Relaxed surfaces of CuLiSiS3 (Cc)

Miller indices refer to the conventional cell with roughly a = 6.4 Å, b = 11.3 Å, c = 6.3 Å, beta = 108.0°. A slab's termination, or an adsorbate's site, needn't be the most stable one. Unless it was free, the lattice is the bulk crystal's, which may come from another functional.

A (010) slab (4 Cu, 4 Li, 12 S and 4 Si atoms), relaxed in r2SCAN+rVV10:
24
Lattice="6.3235 0 0 -2.1047 6.0255 0 0 0 23.8917" pbc="T T F"
S 0.177 2.3 6.937
S 2.18 5.166 6.958
Si 1.875 3.241 7.609
Cu 6.089 0.245 7.725
Li 3.229 0.012 8.961
S 3.144 2.347 8.962
Li -0.937 2.977 9.004
S -1.095 5.321 9.336
Cu 2.149 2.965 10.923
Si 0.158 0.099 11.051
S 0.008 2.185 11.08
S 2.3 5.3 11.102
Si 3.32 0.099 12.84
S 3.17 2.185 12.811
S -0.862 5.3 12.79
Cu -1.013 2.965 12.969
S 2.066 5.321 14.556
Li 0.067 0.012 14.93
S -0.018 2.347 14.93
Li 2.224 2.977 14.888
Cu 2.927 0.245 16.167
Si 5.037 3.241 16.283
S -0.982 5.166 16.934
S 3.339 2.3 16.955

A (010) slab (6 Cu, 6 Li, 18 S and 6 Si atoms), relaxed in r2SCAN+rVV10 with the first 16 atoms held:
36
Lattice="6.3235 0 0 -2.1047 6.0255 0 0 0 31.1354" pbc="T T F"
S 3.048 2.369 12.547
Li 3.184 0.021 12.713
Li -1.03 3.034 12.746
S -1.167 5.382 12.912
Cu 2.116 3 14.517
Si 0.103 0.138 14.647
S -0.022 2.219 14.728
S 2.262 5.314 14.767
S 3.14 2.219 16.407
S -0.9 5.314 16.368
Si 3.265 0.138 16.488
Cu -1.046 3 16.619
S 1.995 5.382 18.224
Li 0.022 0.021 18.423
Li 2.132 3.034 18.389
S -0.114 2.369 18.588
S -0.367 2.005 7.244
Li 3.187 5.906 8.005
S -1.09 5.074 8.838
Si -1.008 2.951 8.896
S 3.157 2.316 9.059
Cu 2.761 0.15 9.531
S 0.104 2.309 10.743
Si 2.17 3.115 10.812
S 2.209 5.23 10.756
Cu -1.891 5.991 10.814
Si -0.992 3.115 20.323
Cu 1.27 5.991 20.321
S 3.265 2.309 20.393
S -0.953 5.23 20.379
Cu 5.923 0.15 21.605
S -0.005 2.316 22.077
Si 2.154 2.951 22.239
S 2.071 5.074 22.298
Li 0.025 5.906 23.13
S 2.795 2.005 23.891
